Relaxed crystal structures

Co3Si7 (Im-3m), relaxed in r2SCAN:
{"group": "Im-3m", "cell": {"a": 7.91}, "sites": [["Co", "12e", 0.3428, 0, 0], ["Si", "12d", 0.25, 0, 0.5], ["Si", "16f", 0.1656, 0.1656, 0.1656]]}

Co3Si8 (Pm-3m), relaxed in r2SCAN:
{"group": "Pm-3m", "cell": {"a": 5.259}, "sites": [["Co", "3c", 0, 0.5, 0.5], ["Si", "8g", 0.2459, 0.2459, 0.2459]]}

CoSi3 (P-3m1), relaxed in r2SCAN:
{"group": "P-3m1", "cell": {"a": 3.772, "c": 8.827}, "sites": [["Co", "2d", "2/3", "1/3", 0.1783], ["Si", "2d", "1/3", "2/3", 0.0838], ["Si", "2c", 0, 0, 0.2443], ["Si", "2d", "2/3", "1/3", 0.4378]]}

Co11Si28 (R-3m), relaxed in r2SCAN:
{"group": "R-3m", "cell": {"a": 3.768, "c": 128.841}, "sites": [["Co", "3a", 0, 0, 0], ["Co", "6c", 0, 0, 0.6904], ["Co", "6c", 0, 0, 0.3809], ["Co", "6c", 0, 0, 0.0713], ["Co", "6c", 0, 0, 0.762], ["Co", "6c", 0, 0, 0.4533], ["Si", "6c", 0, 0, 0.6726], ["Si", "6c", 0, 0, 0.363], ["Si", "6c", 0, 0, 0.0534], ["Si", "6c", 0, 0, 0.744], ["Si", "6c", 0, 0, 0.4343], ["Si", "6c", 0, 0, 0.1231], ["Si", "6c", 0, 0, 0.0179], ["Si", "6c", 0, 0, 0.7083], ["Si", "6c", 0, 0, 0.3988], ["Si", "6c", 0, 0, 0.089], ["Si", "6c", 0, 0, 0.7794], ["Si", "6c", 0, 0, 0.4714], ["Si", "6c", 0, 0, 0.812], ["Si", "6c", 0, 0, 0.8301]]}

CoSi3 (Im-3), relaxed in r2SCAN:
{"group": "Im-3", "cell": {"a": 8.017}, "sites": [["Co", "8c", 0.25, 0.25, 0.25], ["Si", "24g", 0, 0.3089, 0.1536]]}
